Relaxed surfaces of MoMn2C (Cmcm)

Miller indices refer to the conventional cell with roughly a = 2.7 Å, b = 8.3 Å, c = 7.3 Å. A slab's termination, or an adsorbate's site, needn't be the most stable one. Unless it was free, the lattice is the bulk crystal's, which may come from another functional.

A (112) slab (10 C, 20 Mn and 10 Mo atoms), relaxed in PBEsol:
40
Lattice="4.4153 0 0 1.7083 8.6989 0 0 0 24.0933" pbc="T T F"
C 1.739 2.069 7.474
Mn 2.236 3.899 7.582
Mo 3.355 6.313 7.806
C 1.166 5.783 7.901
Mn 1.645 0.229 7.962
Mo 3.849 1.77 7.977
Mn 5.536 7.729 8.063
Mn 4.574 4.159 8.472
Mn 1.566 2.299 9.44
C 0.557 0.617 9.484
Mo 2.49 4.786 9.822
Mn 4.735 6.244 9.913
Mn 2.49 7.374 9.963
Mo 2.932 0.166 10.114
C 4.824 4.323 10.389
Mn 3.838 2.595 10.529
Mn 0.706 0.721 11.462
C 5.834 7.715 11.591
Mo 1.643 3.174 11.887
Mn 1.569 5.809 12.036
Mn 3.845 4.624 12.057
Mo 3.771 7.259 12.207
C 3.995 2.718 12.502
Mn 3 1.013 12.631
Mn 1.576 7.838 13.565
C 5.005 6.11 13.704
Mo 0.774 1.568 13.979
Mn 2.924 3.059 14.13
Mn 5.094 4.189 14.18
Mo 2.924 5.647 14.271
C 3.148 1.117 14.609
Mn 3.848 8.134 14.653
Mn 5.255 6.274 15.622
Mn 4.293 2.704 16.03
Mn 2.06 1.505 16.131
Mo 5.98 8.663 16.116
C 4.248 4.65 16.192
Mo 2.059 4.12 16.288
Mn 3.178 6.534 16.511
C 3.675 8.364 16.619

A (023) slab (12 C, 24 Mn and 12 Mo atoms), relaxed in PBEsol:
48
Lattice="2.7464 0 0 1.3732 14.384 0 0 0 26.0162" pbc="T T F"
C 2.746 4.446 7.721
Mn 1.373 0.884 7.847
Mo 2.746 12.376 7.914
Mn 1.373 3.233 7.972
Mn 2.746 8.223 7.964
Mo 1.373 5.97 8.115
Mn 1.373 10.183 8.135
C 1.373 14.032 8.38
C 1.373 8.089 9.308
Mo 2.746 1.735 9.792
Mn 2.746 4.369 9.752
Mn 2.746 13.889 9.909
Mn 1.373 11.841 10.001
Mn 2.746 6.922 10.099
Mo 2.746 9.616 10.183
C 1.373 3.241 10.649
C 2.746 11.738 11.461
Mo 1.373 5.398 11.777
Mn 1.373 8.081 11.853
Mn 1.373 1.161 11.984
Mn 2.746 3.186 12.033
Mo 1.373 13.328 12.129
Mn 1.373 10.572 12.206
C 2.746 6.903 12.615
C 2.746 1.055 13.401
Mn 2.746 11.77 13.81
Mo 2.746 9.014 13.888
Mn 2.746 4.772 13.984
Mn 1.373 6.797 14.032
Mo 1.373 2.56 14.239
Mn 2.746 14.261 14.163
C 1.373 10.604 14.555
C 1.373 4.717 15.367
Mo 1.373 12.726 15.833
Mn 2.746 1.036 15.917
Mn 2.746 10.501 16.015
Mn 1.373 8.453 16.107
Mo 2.746 6.223 16.224
Mn 2.746 3.589 16.264
C 2.746 14.253 16.709
C 2.746 8.31 17.636
Mo 1.373 1.988 17.901
Mn 2.746 12.159 17.881
Mn 1.373 4.725 18.044
Mo 1.373 9.966 18.102
Mn 1.373 14.119 18.052
Mn 1.373 7.074 18.169
C 2.746 3.512 18.295

A (011) slab (8 C, 16 Mn and 8 Mo atoms), relaxed in PBEsol:
32
Lattice="2.7464 0 0 0 10.9021 0 0 0 25.6512" pbc="T T F"
C 0 3.47 7.728
Mn 1.373 2.235 7.862
Mo 1.373 4.87 8.428
Mn 0 7.104 8.686
Mo 0 0.35 9.205
Mn 1.373 9.053 9.178
Mn 0 2.969 9.729
C 1.373 6.723 9.983
C 1.373 1.664 10.349
Mn 0 5.419 10.548
Mo 0 8.096 11.081
Mn 1.373 10.327 11.278
Mn 0 1.39 11.711
Mo 1.373 3.618 11.902
Mn 1.373 6.263 12.42
C 0 9.958 12.656
C 0 4.983 12.995
Mn 1.373 8.678 13.231
Mo 1.373 0.42 13.749
Mn 0 2.649 13.94
Mn 1.373 4.614 14.373
Mo 0 6.845 14.57
Mn 0 9.522 15.103
C 1.373 2.375 15.302
C 1.373 8.218 15.669
Mn 0 1.07 15.922
Mo 0 3.689 16.446
Mn 1.373 5.888 16.473
Mn 0 7.837 16.965
Mo 1.373 10.071 17.224
Mn 1.373 1.804 17.789
C 0 0.569 17.923
